Relaxed structures from a DFT study of interstitial H in amorphous In-Zn oxide (In:Zn = 1:2)

They can include metastable forms and reference structures, such as a clean host or a free molecule. Learned potentials proposed many of the starting structures, and made any amorphous part.

A periodic cell (HIn24O84Zn48, charge +1), relaxed in r2SCAN:
157
Lattice="12.443 0 0 0 12.443 0 0 0 12.443" pbc="T T T"
O 8.833 5.99 0.088
O 11.467 11.568 0.055
O 1.502 6.474 0.195
O 8.909 9.58 0.219
O 3.848 10.746 0.215
Zn 7.631 1.832 0.521
In 4.399 0.367 0.625
In 3.735 6.139 0.552
In 11.028 9.536 0.591
Zn 0.506 1.157 1.013
O 4.146 8.183 1.039
O 2.17 0.137 1.09
O 4.941 2.337 1.157
O 8.39 0.079 1.341
O 11.088 1.979 1.296
O 0.707 9.625 1.349
Zn 6.091 7.723 1.381
O 5.814 5.731 1.544
O 11.206 7.568 1.484
O 6.481 10.396 1.472
Zn 3.393 3.264 1.804
O 0.751 3.897 1.922
In 7.879 5.144 1.88
In 0.916 7.601 1.877
In 10.4 12.425 1.917
O 7.649 2.998 2.127
In 4.351 10.043 2.208
H 1.178 3.098 2.322
In 8.29 9.61 2.304
Zn 11.257 3.566 2.417
O 7.803 7.602 2.382
O 3.372 5.141 2.469
O 10.296 10.293 2.547
Zn 6.811 11.971 2.672
O 4.583 12.127 2.712
O 12.419 0.08 2.795
O 9.815 4.861 2.761
Zn 5.84 2.547 2.887
Zn 10.576 6.62 3.025
Zn 0.628 10.675 3.03
Zn 2.594 0.185 3.074
O 2.461 2.145 3.154
Zn 1.668 5.188 3.306
O 0.02 6.2 3.368
O 2.284 7.557 3.529
In 5.126 5.498 3.592
Zn 8.37 1.863 3.674
O 5.128 8.88 3.714
O 6.59 1.018 3.868
O 2.426 10.842 3.888
O 9.86 0.617 3.991
O 7.222 5.359 4.048
O 7.735 10.704 4.033
O 11.375 3.145 4.333
Zn 7.984 7.131 4.317
O 0.009 9.362 4.341
O 5.003 3.523 4.427
Zn 10.555 9.489 4.364
In 11.919 1.101 4.574
Zn 9.535 4.147 4.592
O 9.95 7.574 4.582
Zn 4.995 0.34 4.763
In 0.631 7.48 4.904
In 3.633 8.247 5.001
In 2.896 2.781 5.131
Zn 6.294 9.73 5.056
O 1.867 4.714 5.164
Zn 8.908 11.782 5.169
O 8.253 2.917 5.307
O 4.65 6.369 5.477
Zn 1.403 10.37 5.609
Zn 6.619 3.961 5.669
O 7.306 8.194 5.745
O 0.105 11.872 5.782
O 0.881 2.12 5.88
O 5.586 11.343 5.911
O 3.655 1.011 6.017
In 12.347 4.179 5.962
O 9.978 10.322 6.011
O 10.244 4.837 6.236
Zn 10.481 6.752 6.324
O 1.871 8.502 6.291
Zn 3.298 5.392 6.483
O 12.437 6.347 6.527
O 4.66 8.916 6.68
Zn 6.215 6.965 6.769
Zn 8.643 9.116 6.806
O 8.568 0.088 6.995
Zn 8.082 1.939 6.982
Zn 11.193 11.306 7.148
In 1.3 0.537 7.238
O 3.21 3.602 7.16
O 7.256 5.265 7.202
Zn 6.783 11.907 7.334
O 6.258 2.682 7.365
In 4.215 10.819 7.452
O 2.138 11.054 7.572
O 9.623 7.691 7.72
Zn 9.11 4.459 7.754
Zn 1.291 7.272 7.772
In 4.359 1.961 7.944
O 7.58 10.22 8.04
O 12.261 3.687 8.065
O 3.039 6.453 8.117
O 11.824 0.392 8.225
Zn 4.214 7.971 8.37
O 5.234 0.037 8.463
Zn 11.107 2.162 8.516
O 9.168 2.622 8.452
Zn 1.746 3.411 8.499
Zn 6.304 4.154 8.674
O 2.336 1.57 8.75
O 6.126 7.501 8.751
Zn 8.965 11.316 8.776
Zn 8.178 6.653 8.873
O 10.812 10.463 9.024
O 0.087 7.242 9.283
O 3.956 9.673 9.313
O 9.823 5.36 9.419
In 11.892 5.196 9.538
In 10.608 8.403 9.466
Zn 6.924 9.184 9.54
Zn 2.08 10.36 9.465
O 4.592 3.679 9.615
Zn 3.369 5.306 9.733
O 1.505 4.671 10.009
O 7.165 5.204 10.033
O 8.596 8.183 10.095
Zn 8.952 1.653 10.199
O 10.982 1.689 10.428
In 11.434 12.086 10.396
Zn 5.415 12.297 10.379
O 1.15 11.775 10.531
O 8.921 12.167 10.478
Zn 5.933 6.502 10.594
Zn 1.983 1.155 10.653
O 6.15 10.487 10.764
O 4.04 6.7 10.942
Zn 8.734 4.684 11.018
O 3.901 1.021 11.09
Zn 0.887 7.677 11.109
O 2.042 9.191 11.086
Zn 4.381 2.901 11.391
O 11.364 8.143 11.422
In 4.434 9.083 11.422
O 8.753 2.874 11.706
O 11.546 4.727 11.695
O 0.941 2.208 11.882
O 6.324 7.933 11.856
O 6.39 0.555 12.016
Zn 10.828 2.782 11.991
Zn 8.28 7.831 11.969
In 1.171 4.265 12.13
In 7.649 11.255 12.093
O 3.257 4.132 12.395
Zn 10.78 6.397 12.431
In 1.691 10.858 12.394

A periodic cell (HIn24O84Zn48, charge +1), relaxed in HSE06:
157
Lattice="12.443 0 0 0 12.443 0 0 0 12.443" pbc="T T T"
O 8.834 5.987 0.104
O 11.432 11.557 0.053
O 1.501 6.486 0.204
O 8.908 9.587 0.215
O 3.86 10.743 0.203
Zn 7.646 1.829 0.518
In 4.393 0.373 0.629
In 3.721 6.151 0.551
In 11.021 9.537 0.591
Zn 0.512 1.161 1.016
O 4.177 8.181 1.019
O 2.165 0.119 1.086
O 4.918 2.334 1.164
O 8.404 0.078 1.336
O 11.09 1.977 1.3
Zn 6.114 7.682 1.343
O 0.702 9.629 1.345
O 5.827 5.713 1.549
O 11.21 7.576 1.476
O 6.502 10.408 1.458
Zn 3.389 3.286 1.808
O 0.763 3.891 1.931
In 7.885 5.131 1.896
In 0.909 7.612 1.873
In 10.403 12.423 1.918
O 7.651 3 2.124
In 4.428 10.039 2.16
H 1.196 3.104 2.342
In 8.292 9.619 2.291
Zn 11.269 3.555 2.434
O 7.801 7.626 2.376
O 3.378 5.17 2.465
O 10.285 10.292 2.541
Zn 6.833 11.98 2.662
O 4.581 12.108 2.694
O 12.404 0.085 2.8
O 9.819 4.857 2.771
Zn 5.84 2.547 2.879
Zn 10.587 6.619 3.018
Zn 0.632 10.676 3.034
Zn 2.598 0.188 3.07
O 2.462 2.155 3.157
Zn 1.671 5.192 3.31
O 0.037 6.224 3.353
O 2.276 7.587 3.52
In 5.129 5.495 3.589
Zn 8.364 1.86 3.678
O 5.098 8.912 3.717
O 6.584 1.018 3.856
O 2.385 10.895 3.939
O 9.861 0.616 3.991
O 7.216 5.374 4.039
O 7.733 10.701 4.019
O 11.386 3.133 4.349
Zn 7.982 7.147 4.305
O 12.438 9.368 4.347
O 5.004 3.537 4.415
Zn 10.545 9.486 4.366
In 11.916 1.092 4.577
Zn 9.551 4.144 4.607
O 9.948 7.566 4.575
Zn 5.008 0.324 4.765
In 0.634 7.501 4.888
In 3.623 8.257 4.993
Zn 6.288 9.733 5.05
In 2.885 2.772 5.131
O 1.861 4.693 5.16
Zn 8.903 11.778 5.171
O 8.257 2.919 5.305
O 4.638 6.378 5.458
Zn 1.39 10.389 5.617
Zn 6.62 3.953 5.667
O 7.3 8.199 5.742
O 0.077 11.886 5.806
O 0.878 2.104 5.886
O 5.579 11.336 5.927
O 3.678 1.034 6.003
In 12.354 4.172 5.967
O 9.966 10.321 6.014
O 10.266 4.832 6.244
Zn 10.49 6.748 6.318
O 1.862 8.509 6.28
Zn 3.298 5.388 6.474
O 0.005 6.349 6.49
O 4.629 8.929 6.672
Zn 6.223 6.955 6.757
Zn 8.642 9.105 6.815
O 8.544 0.082 6.999
Zn 8.081 1.936 6.983
O 3.21 3.597 7.152
O 7.265 5.26 7.207
Zn 11.186 11.295 7.16
In 1.273 0.538 7.257
O 6.252 2.675 7.37
Zn 6.771 11.882 7.355
In 4.202 10.819 7.453
O 2.141 11.076 7.581
O 9.639 7.686 7.722
Zn 9.129 4.447 7.758
Zn 1.278 7.262 7.755
In 4.354 1.954 7.921
O 12.265 3.692 8.068
O 3.03 6.454 8.107
O 7.588 10.21 8.055
O 11.822 0.38 8.25
O 9.179 2.609 8.447
Zn 4.21 7.975 8.355
O 5.213 0.034 8.467
Zn 11.118 2.158 8.534
Zn 1.753 3.409 8.501
O 2.335 1.565 8.745
Zn 6.296 4.149 8.674
O 6.117 7.495 8.738
Zn 8.963 11.315 8.787
Zn 8.183 6.638 8.874
O 10.807 10.458 9.04
O 0.075 7.232 9.279
O 3.954 9.673 9.315
O 9.835 5.347 9.423
In 11.896 5.192 9.543
In 10.605 8.399 9.465
Zn 6.927 9.168 9.546
Zn 2.087 10.375 9.479
O 4.58 3.685 9.612
Zn 3.359 5.318 9.734
O 1.499 4.669 10.012
O 7.165 5.198 10.03
O 8.605 8.165 10.089
Zn 8.961 1.654 10.199
O 10.986 1.669 10.441
In 11.434 12.076 10.41
Zn 5.405 12.29 10.387
O 8.901 12.17 10.481
Zn 5.931 6.503 10.578
O 1.143 11.767 10.56
Zn 1.983 1.144 10.656
O 6.156 10.485 10.768
O 4.042 6.698 10.95
Zn 8.727 4.69 11.026
O 3.899 1.023 11.105
Zn 0.88 7.689 11.107
O 2.049 9.192 11.093
Zn 4.364 2.909 11.387
O 11.358 8.152 11.417
In 4.443 9.082 11.412
O 8.761 2.874 11.703
O 11.561 4.729 11.694
O 6.333 7.936 11.829
O 0.956 2.217 11.889
O 6.382 0.546 12.034
Zn 10.832 2.775 11.994
Zn 8.29 7.836 11.964
In 1.173 4.266 12.129
In 7.65 11.262 12.087
O 3.25 4.151 12.397
Zn 10.781 6.399 12.428
In 1.711 10.841 12.403

A periodic cell (HIn24O84Zn48, charge +1), relaxed in r2SCAN:
157
Lattice="12.443 0 0 0 12.443 0 0 0 12.443" pbc="T T T"
O 8.815 6.045 0.051
O 1.561 6.484 0.141
O 8.93 9.619 0.243
O 3.632 10.779 0.228
Zn 7.693 1.833 0.491
In 3.817 6.097 0.526
In 11.041 9.457 0.64
In 4.276 0.371 0.691
Zn 0.559 1.691 0.865
O 1.934 0.293 1.033
O 4.15 8.165 1.021
O 4.506 2.437 1.132
O 11.112 2.005 1.236
O 8.518 0.147 1.312
Zn 6.137 7.723 1.326
O 0.782 9.593 1.43
O 5.77 5.765 1.54
O 11.266 7.503 1.498
O 6.482 10.406 1.454
O 0.977 3.641 1.689
H 1.593 0.114 1.942
In 7.876 5.2 1.88
In 0.979 7.536 1.868
In 10.544 12.386 1.869
O 7.534 3.083 1.998
Zn 2.932 2.997 2.079
In 4.385 9.969 2.099
In 8.307 9.619 2.302
Zn 11.468 3.596 2.369
O 3.302 5.017 2.355
O 7.826 7.597 2.363
O 10.328 10.244 2.564
O 4.509 11.998 2.642
Zn 5.704 2.64 2.69
O 9.865 4.795 2.685
Zn 6.593 11.896 2.793
O 0.07 12.349 2.837
Zn 10.613 6.555 3.028
Zn 1.596 4.909 3.242
Zn 0.774 10.556 3.187
O 0.072 6.068 3.317
Zn 8.393 1.829 3.427
O 2.523 1.745 3.503
O 2.329 7.531 3.499
O 6.552 1.139 3.646
In 4.991 5.538 3.574
O 5.183 8.928 3.683
O 9.942 0.654 3.871
O 7.121 5.396 4.009
O 7.71 10.714 3.978
Zn 3.197 12.424 4.053
O 11.527 3.135 4.276
Zn 7.941 7.149 4.298
O 2.505 10.611 4.286
O 4.931 3.532 4.351
O 0.03 9.216 4.41
Zn 10.587 9.404 4.373
In 12.04 1.051 4.524
Zn 9.67 4.06 4.513
O 9.929 7.487 4.56
In 0.727 7.314 4.892
In 3.547 8.522 4.899
Zn 8.972 11.781 4.999
O 8.309 2.885 5.089
Zn 6.282 9.783 5.11
O 1.888 4.66 5.167
Zn 5.707 0.96 5.349
In 2.921 2.72 5.282
O 4.577 6.493 5.449
Zn 6.645 3.89 5.472
O 7.266 8.174 5.762
Zn 1.163 10.264 5.858
O 9.906 10.259 5.943
O 5.925 11.54 5.935
O 12.394 11.847 5.874
O 3.732 0.768 5.962
O 0.894 2.077 5.98
In 12.351 4.111 6.002
O 10.207 4.761 6.233
Zn 10.45 6.69 6.298
O 1.852 8.409 6.348
Zn 3.347 5.397 6.471
O 12.412 6.26 6.522
O 4.586 9.252 6.548
Zn 6.211 6.833 6.684
O 8.808 0.127 6.805
Zn 8.245 1.954 6.79
O 6.216 2.243 6.768
Zn 8.606 9.125 6.809
O 7.093 5.044 7.123
In 4.191 11.228 7.13
O 3.341 3.599 7.216
Zn 10.712 11.511 7.206
In 1.097 0.482 7.362
Zn 7.091 11.961 7.481
O 2.131 11.08 7.582
O 9.621 7.675 7.702
Zn 9.027 4.518 7.762
Zn 1.29 7.173 7.765
In 4.502 1.947 8.042
O 12.228 3.61 8.089
O 3.099 6.466 8.12
Zn 4.11 8.116 8.079
O 7.596 10.208 8.11
O 11.658 0.417 8.288
O 9.018 2.643 8.446
O 5.353 0.024 8.498
Zn 1.768 3.389 8.494
Zn 10.97 2.198 8.58
O 6.091 7.591 8.581
O 2.389 1.551 8.655
Zn 6.34 4.257 8.707
Zn 8.162 6.955 8.928
O 10.782 10.415 9.086
Zn 6.192 9.5 9.206
O 0.121 7.189 9.28
O 4.087 9.684 9.263
O 9.785 5.401 9.394
In 10.768 8.337 9.415
Zn 2.18 10.388 9.415
In 11.828 5.149 9.519
O 5.196 3.132 9.632
Zn 8.813 10.443 9.582
O 1.439 4.744 9.863
O 7.189 5.488 9.949
Zn 3.137 5.641 9.936
O 8.751 8.457 10.09
Zn 8.838 1.557 10.165
O 1.13 11.806 10.434
In 11.384 12.068 10.37
Zn 5.376 12.37 10.443
Zn 2.01 1.125 10.534
O 10.844 1.651 10.477
Zn 5.875 6.725 10.472
O 8.823 12.085 10.574
O 6.068 10.572 10.842
O 4.031 6.994 10.934
Zn 8.643 4.751 10.982
O 1.994 9.251 11.006
O 3.845 0.981 11.14
Zn 0.904 7.697 11.112
Zn 4.457 2.857 11.446
O 11.406 8.1 11.438
In 4.326 9.136 11.435
O 1.003 2.343 11.572
O 8.667 2.919 11.602
O 3.406 4.453 11.71
O 11.551 4.72 11.676
O 6.356 8.005 11.844
Zn 8.286 7.921 11.898
Zn 10.691 2.86 11.957
In 1.257 4.341 12.039
O 6.293 0.624 12.177
In 7.577 11.313 12.21
In 1.462 10.887 12.338
Zn 10.771 6.374 12.422
O 11.59 11.425 12.439

A periodic cell (HIn24O84Zn48, charge +1), relaxed in HSE06:
157
Lattice="12.443 0 0 0 12.443 0 0 0 12.443" pbc="T T T"
O 8.812 6.039 0.068
O 1.559 6.49 0.15
O 8.931 9.628 0.238
O 3.633 10.771 0.225
Zn 7.705 1.829 0.487
In 3.818 6.093 0.537
In 11.034 9.455 0.638
In 4.274 0.367 0.688
Zn 0.577 1.704 0.858
O 1.907 0.266 1.042
O 4.165 8.159 1.016
O 4.502 2.421 1.138
O 11.127 1.998 1.236
O 8.542 0.145 1.296
Zn 6.148 7.701 1.309
O 0.777 9.591 1.429
O 6.49 10.418 1.447
O 11.273 7.509 1.49
O 5.774 5.756 1.55
O 0.986 3.652 1.689
H 1.518 0.092 1.932
In 7.88 5.19 1.892
In 0.977 7.543 1.862
In 10.551 12.384 1.869
O 7.539 3.086 1.991
Zn 2.943 3.017 2.08
In 4.415 9.967 2.07
In 8.307 9.637 2.284
Zn 11.473 3.579 2.379
O 3.311 5.038 2.372
O 7.825 7.627 2.358
O 10.322 10.245 2.554
O 4.503 11.989 2.623
Zn 5.711 2.638 2.686
O 9.868 4.793 2.693
Zn 6.581 11.891 2.805
O 0.067 12.351 2.85
Zn 10.623 6.552 3.019
Zn 0.774 10.549 3.19
Zn 1.599 4.921 3.25
O 0.088 6.093 3.313
Zn 8.39 1.825 3.427
O 2.537 1.768 3.508
O 2.311 7.572 3.498
O 6.552 1.138 3.644
In 5.004 5.531 3.58
O 5.15 8.96 3.687
O 9.948 0.65 3.865
O 7.128 5.41 3.998
O 7.712 10.709 3.965
Zn 3.188 12.435 4.024
O 11.537 3.125 4.287
Zn 7.947 7.167 4.285
O 2.485 10.635 4.311
O 4.947 3.539 4.351
O 0.016 9.233 4.427
Zn 10.575 9.402 4.371
In 12.033 1.045 4.531
Zn 9.682 4.058 4.524
O 9.935 7.481 4.554
In 0.72 7.344 4.881
In 3.532 8.543 4.897
Zn 8.971 11.775 4.995
O 8.316 2.883 5.087
Zn 6.278 9.782 5.1
O 1.885 4.64 5.171
In 2.91 2.713 5.29
Zn 5.713 0.977 5.352
O 4.575 6.495 5.439
Zn 6.657 3.889 5.475
O 7.264 8.179 5.757
O 3.739 0.776 5.948
Zn 1.158 10.278 5.865
O 9.897 10.257 5.943
O 5.923 11.546 5.921
O 12.381 11.863 5.889
O 0.889 2.068 5.984
In 12.356 4.11 6.002
O 10.228 4.759 6.237
Zn 10.459 6.69 6.294
O 1.844 8.415 6.343
Zn 3.344 5.396 6.464
O 12.423 6.263 6.489
O 4.556 9.278 6.548
Zn 6.219 6.827 6.673
O 8.794 0.12 6.801
Zn 8.25 1.948 6.79
O 6.22 2.237 6.787
Zn 8.606 9.117 6.818
O 7.109 5.04 7.125
In 4.175 11.263 7.076
O 3.346 3.59 7.206
Zn 10.701 11.516 7.208
In 1.09 0.485 7.367
Zn 7.078 11.937 7.474
O 2.141 11.103 7.588
O 9.629 7.668 7.706
Zn 9.054 4.508 7.767
Zn 1.275 7.167 7.752
In 4.499 1.947 8.043
O 12.232 3.623 8.09
O 3.085 6.47 8.111
Zn 4.106 8.12 8.069
O 7.593 10.2 8.121
O 11.67 0.406 8.302
O 9.041 2.633 8.439
O 5.318 0.014 8.486
Zn 1.771 3.392 8.492
Zn 10.992 2.19 8.595
O 6.083 7.584 8.57
O 2.384 1.553 8.65
Zn 6.351 4.247 8.71
Zn 8.166 6.947 8.933
O 10.781 10.409 9.103
Zn 6.174 9.503 9.203
O 0.103 7.186 9.274
O 4.083 9.645 9.304
O 9.8 5.393 9.399
In 10.763 8.335 9.418
Zn 2.205 10.402 9.427
In 11.835 5.15 9.527
O 5.18 3.133 9.621
Zn 8.811 10.437 9.592
O 1.439 4.747 9.869
O 7.191 5.48 9.948
Zn 3.121 5.66 9.94
O 8.759 8.444 10.089
Zn 8.853 1.55 10.164
In 11.403 12.05 10.372
Zn 5.362 12.353 10.441
Zn 2.01 1.122 10.534
O 10.855 1.619 10.485
Zn 5.883 6.735 10.462
O 1.136 11.8 10.45
O 8.789 12.083 10.57
O 6.068 10.57 10.848
Zn 8.644 4.754 10.989
O 4.04 6.973 10.953
O 1.985 9.251 11.017
Zn 0.888 7.707 11.117
O 3.843 0.975 11.15
Zn 4.447 2.857 11.445
O 11.393 8.1 11.436
In 4.321 9.12 11.441
O 1.017 2.358 11.57
O 8.682 2.914 11.596
O 3.395 4.451 11.743
O 11.56 4.719 11.671
O 6.359 8.007 11.835
Zn 8.288 7.929 11.899
Zn 10.701 2.843 11.953
In 1.258 4.348 12.043
O 6.285 0.62 12.19
In 7.572 11.326 12.208
In 1.466 10.874 12.343
Zn 10.768 6.372 12.421
O 11.588 11.406 12.432

A periodic cell (HIn24O84Zn48, charge +1), relaxed in r2SCAN:
157
Lattice="12.443 0 0 0 12.443 0 0 0 12.443" pbc="T T T"
O 8.819 6.061 0.04
O 11.558 11.454 0.011
O 1.575 6.504 0.114
O 8.939 9.645 0.236
O 3.66 10.782 0.221
Zn 7.644 1.861 0.461
In 3.836 6.109 0.514
In 11.051 9.465 0.634
In 4.122 0.406 0.706
Zn 0.664 1.695 0.768
O 1.897 0.27 1.048
O 4.169 8.171 1.018
O 4.489 2.459 1.135
O 11.2 1.968 1.216
O 8.483 0.183 1.322
Zn 6.152 7.729 1.316
O 0.782 9.584 1.412
O 6.5 10.411 1.444
O 5.785 5.769 1.53
O 11.27 7.509 1.492
O 0.991 3.668 1.655
In 0.985 7.521 1.845
In 10.518 12.399 1.804
In 7.892 5.207 1.864
O 7.536 3.097 1.984
Zn 2.921 3.015 2.086
In 4.423 9.989 2.079
H 0.904 0.118 2.298
Zn 11.499 3.58 2.342
In 8.32 9.634 2.295
O 3.304 5.05 2.353
O 7.84 7.612 2.354
O 10.345 10.278 2.554
O 4.522 12.02 2.636
Zn 5.706 2.644 2.676
O 9.891 4.785 2.658
Zn 6.606 11.934 2.75
O 0.134 12.278 2.893
Zn 10.623 6.55 3.021
Zn 1.6 4.911 3.239
Zn 0.897 10.42 3.187
O 0.087 6.083 3.314
Zn 8.407 1.836 3.402
O 2.481 1.778 3.517
O 2.319 7.598 3.484
O 6.567 1.159 3.641
In 5.009 5.545 3.562
O 5.199 8.95 3.675
O 9.998 0.656 3.826
Zn 3.18 0.009 4.004
O 7.143 5.403 3.996
O 7.721 10.747 3.956
O 11.551 3.152 4.261
O 4.938 3.543 4.341
Zn 7.95 7.163 4.287
O 2.528 10.628 4.322
Zn 10.591 9.423 4.361
Zn 9.685 4.074 4.492
O 9.941 7.5 4.542
O 0.029 9.229 4.457
In 12.031 1.087 4.566
In 0.746 7.323 4.893
In 3.569 8.539 4.894
Zn 8.983 11.801 4.977
O 8.335 2.885 5.069
Zn 6.298 9.812 5.094
O 1.894 4.682 5.165
Zn 5.707 0.972 5.333
In 2.928 2.736 5.291
O 4.59 6.509 5.433
Zn 6.665 3.896 5.454
O 7.276 8.195 5.746
Zn 1.169 10.279 5.882
O 9.909 10.279 5.93
O 5.936 11.559 5.928
O 12.396 11.875 5.866
O 3.739 0.785 5.95
O 0.892 2.104 5.998
In 12.358 4.135 6.004
O 10.216 4.778 6.214
Zn 10.457 6.711 6.286
O 1.878 8.414 6.348
Zn 3.367 5.412 6.462
O 12.418 6.279 6.523
O 4.601 9.276 6.544
Zn 6.224 6.853 6.673
O 8.815 0.146 6.78
Zn 8.249 1.973 6.785
O 6.226 2.257 6.755
Zn 8.609 9.147 6.802
O 7.105 5.059 7.104
In 4.191 11.253 7.111
O 3.352 3.618 7.214
Zn 10.698 11.53 7.204
In 1.093 0.498 7.372
Zn 7.095 11.982 7.474
O 2.128 11.096 7.581
Zn 9.038 4.537 7.748
O 9.625 7.694 7.689
Zn 1.307 7.182 7.765
In 4.512 1.96 8.037
O 12.229 3.63 8.092
O 3.119 6.479 8.108
Zn 4.114 8.136 8.065
O 7.603 10.23 8.103
O 11.648 0.437 8.278
O 9.018 2.663 8.442
O 5.354 0.037 8.497
Zn 1.773 3.406 8.502
O 2.396 1.569 8.641
Zn 10.972 2.219 8.584
O 6.102 7.61 8.567
Zn 6.352 4.271 8.69
Zn 8.168 6.972 8.919
O 10.773 10.436 9.08
Zn 6.183 9.525 9.182
O 0.128 7.221 9.27
O 4.081 9.695 9.256
O 9.791 5.422 9.38
In 10.772 8.358 9.404
Zn 2.179 10.408 9.422
In 11.835 5.177 9.511
O 5.209 3.149 9.621
Zn 8.803 10.456 9.592
O 1.451 4.792 9.839
O 7.197 5.501 9.936
Zn 3.166 5.655 9.921
O 8.759 8.471 10.083
Zn 8.835 1.576 10.168
O 1.107 11.82 10.42
In 11.376 12.078 10.366
Zn 2.002 1.13 10.519
O 10.836 1.656 10.473
Zn 5.891 6.747 10.46
Zn 5.365 12.39 10.456
O 8.815 12.102 10.577
O 6.068 10.584 10.824
O 4.045 7.013 10.924
Zn 8.652 4.764 10.97
O 1.995 9.291 11.023
O 3.833 1.009 11.121
Zn 0.911 7.737 11.1
Zn 4.471 2.868 11.436
O 11.409 8.116 11.43
In 4.33 9.149 11.427
O 0.979 2.407 11.477
O 8.686 2.938 11.61
O 3.423 4.471 11.691
O 11.554 4.738 11.666
O 6.368 8.02 11.836
Zn 8.297 7.945 11.893
Zn 10.722 2.865 11.954
In 1.269 4.379 12.012
O 6.26 0.643 12.178
In 7.553 11.338 12.203
Zn 10.772 6.388 12.41
In 1.482 10.95 12.364

A periodic cell (HIn24O84Zn48, charge +1), relaxed in HSE06:
157
Lattice="12.443 0 0 0 12.443 0 0 0 12.443" pbc="T T T"
O 11.549 11.444 0.01
O 8.816 6.056 0.058
O 1.571 6.507 0.123
O 8.941 9.655 0.231
O 3.664 10.771 0.218
Zn 7.655 1.858 0.455
In 3.835 6.105 0.526
In 11.045 9.467 0.632
In 4.117 0.401 0.701
Zn 0.673 1.691 0.77
O 4.181 8.164 1.014
O 1.895 0.253 1.05
O 4.487 2.443 1.139
O 11.207 1.959 1.219
O 8.496 0.18 1.311
Zn 6.161 7.709 1.299
O 0.776 9.586 1.411
O 6.508 10.419 1.435
O 5.788 5.762 1.541
O 11.277 7.517 1.485
O 1 3.673 1.66
In 0.982 7.531 1.838
In 10.516 12.396 1.801
In 7.894 5.198 1.876
O 7.539 3.101 1.975
Zn 2.935 3.035 2.086
In 4.45 9.986 2.054
H 0.891 0.12 2.306
O 7.838 7.64 2.348
In 8.319 9.651 2.275
Zn 11.505 3.563 2.353
O 3.313 5.069 2.37
O 10.337 10.281 2.544
O 4.52 12.009 2.616
Zn 5.712 2.642 2.672
O 9.893 4.784 2.666
Zn 6.599 11.933 2.752
O 0.129 12.29 2.901
Zn 10.634 6.549 3.011
Zn 1.603 4.924 3.247
Zn 0.894 10.422 3.187
O 0.103 6.107 3.309
Zn 8.401 1.835 3.399
O 2.505 1.797 3.52
O 2.3 7.638 3.481
O 6.567 1.158 3.639
In 5.021 5.539 3.569
O 5.166 8.977 3.679
O 10.001 0.652 3.82
O 7.721 10.742 3.941
Zn 3.181 0.016 3.979
O 7.149 5.418 3.985
O 11.557 3.141 4.273
O 4.955 3.55 4.341
Zn 7.956 7.182 4.273
O 2.511 10.65 4.336
Zn 10.581 9.422 4.358
Zn 9.694 4.073 4.503
O 9.947 7.496 4.536
O 0.018 9.248 4.464
In 12.018 1.08 4.574
In 0.736 7.355 4.879
In 3.554 8.556 4.893
Zn 8.98 11.793 4.972
O 8.34 2.884 5.066
Zn 6.294 9.812 5.08
O 1.891 4.659 5.169
Zn 5.715 0.986 5.337
In 2.917 2.727 5.298
O 4.587 6.51 5.423
Zn 6.675 3.894 5.458
O 7.274 8.2 5.741
O 3.745 0.792 5.939
Zn 1.167 10.295 5.883
O 9.901 10.277 5.93
O 5.933 11.562 5.916
O 12.383 11.89 5.878
O 0.886 2.093 6
In 12.363 4.134 6.004
O 10.236 4.776 6.218
Zn 10.464 6.711 6.282
O 1.866 8.422 6.34
Zn 3.361 5.411 6.457
O 12.428 6.282 6.487
O 4.569 9.299 6.545
Zn 6.231 6.847 6.662
O 8.802 0.139 6.775
Zn 8.254 1.967 6.783
O 6.23 2.25 6.773
Zn 8.61 9.139 6.81
O 7.119 5.054 7.107
In 4.176 11.284 7.062
O 3.357 3.608 7.205
Zn 10.688 11.535 7.207
In 1.088 0.5 7.375
Zn 7.083 11.958 7.466
O 2.138 11.116 7.586
Zn 1.288 7.179 7.75
O 9.635 7.688 7.694
Zn 9.063 4.527 7.754
In 4.51 1.959 8.039
O 12.232 3.643 8.091
O 3.1 6.483 8.1
Zn 4.109 8.139 8.057
O 7.602 10.222 8.114
O 11.661 0.425 8.29
O 9.041 2.652 8.433
O 5.32 0.026 8.485
Zn 1.775 3.408 8.496
O 2.389 1.57 8.637
Zn 10.993 2.211 8.595
O 6.094 7.603 8.556
Zn 6.363 4.263 8.694
Zn 8.173 6.966 8.923
O 10.773 10.43 9.098
Zn 6.166 9.528 9.179
O 0.11 7.216 9.266
O 4.075 9.655 9.297
O 9.807 5.413 9.386
In 10.767 8.357 9.408
Zn 2.201 10.42 9.435
In 11.842 5.176 9.521
O 5.198 3.146 9.612
Zn 8.802 10.45 9.603
O 1.449 4.787 9.848
O 7.201 5.495 9.935
Zn 3.142 5.676 9.929
O 8.768 8.459 10.082
Zn 8.85 1.57 10.165
O 1.112 11.816 10.44
In 11.395 12.062 10.37
Zn 2.001 1.131 10.521
O 10.846 1.626 10.477
Zn 5.897 6.755 10.45
Zn 5.353 12.375 10.455
O 8.784 12.101 10.575
O 6.068 10.582 10.829
O 4.053 6.991 10.943
Zn 8.655 4.767 10.978
O 1.986 9.293 11.035
O 3.83 1.004 11.128
Zn 0.896 7.746 11.106
Zn 4.46 2.867 11.436
O 11.397 8.119 11.429
In 4.324 9.132 11.433
O 0.986 2.413 11.487
O 8.701 2.933 11.602
O 3.408 4.467 11.726
O 11.563 4.737 11.664
O 6.371 8.021 11.828
Zn 10.734 2.847 11.949
Zn 8.298 7.953 11.895
In 1.268 4.379 12.021
O 6.255 0.641 12.184
In 7.544 11.35 12.199
Zn 10.77 6.388 12.41
In 1.49 10.941 12.372
